Relaxed crystal structures

K2Ge4O9 (P63/m), relaxed in r2SCAN:
{"group": "P6_3/m", "cell": {"a": 6.859, "c": 10.121}, "sites": [["K", "4f", "1/3", "2/3", 0.0579], ["Ge", "2b", 0, 0, 0], ["Ge", "6h", 0.3586, 0.1243, 0.25], ["O", "6h", 0.4781, 0.4191, 0.25], ["O", "12i", 0.2281, -0.0013, 0.3967]]}

KAsO3 (Pbcm), relaxed in r2SCAN:
{"group": "Pbcm", "cell": {"a": 5.593, "b": 10.406, "c": 5.193}, "sites": [["K", "4d", 0.9567, 0.3904, 0.25], ["As", "4d", 0.4762, 0.1521, 0.25], ["O", "4d", 0.1826, 0.1502, 0.25], ["O", "4d", 0.6457, 0.024, 0.25], ["O", "4c", 0.5935, 0.25, 0]]}

KAsO3 (Pbcn), relaxed in r2SCAN:
{"group": "Pbcn", "cell": {"a": 11.37, "b": 11.503, "c": 4.905}, "sites": [["K", "4c", 0, 0.1099, 0.75], ["K", "4c", 0, 0.3102, 0.25], ["As", "8d", 0.2696, 0.0886, 0.2198], ["O", "8d", 0.1263, 0.1, 0.2478], ["O", "8d", 0.3606, 0.1943, 0.2898], ["O", "8d", 0.3136, 0.9583, 0.3904]]}
